Relaxed structures from a DFT study of gaseous NCl2Br; name: bromodichloroamine

They can include metastable forms and fragments. An ion may have rearranged or come apart. Learned potentials proposed many of the starting structures.

The neutral form of NCl2Br (1 Br, 2 Cl and 1 N atoms, singlet), relaxed in ωB97X-D3(BJ):
4
pbc="F F F"
N -0.373 -0.022 -0.287
Cl 0.924 -0.914 -1.01
Cl 0.112 1.636 -0.161
Br -0.663 -0.7 1.459

The cation of NCl2Br (1 Br, 2 Cl and 1 N atoms, charge +1, doublet), relaxed in ωB97X-D3(BJ):
4
pbc="F F F"
N 0.02 0.017 -0.027
Cl 1.106 -0.836 -0.914
Cl -0.176 1.62 -0.322
Br -0.95 -0.8 1.262

The anion of NCl2Br (1 Br, 2 Cl and 1 N atoms, charge -1, doublet), relaxed in ωB97X-D3(BJ):
4
pbc="F F F"
N -0.366 -0.126 -0.564
Cl 1.138 -0.887 -0.92
Cl -0.137 1.578 -0.646
Br -0.635 -0.565 2.131
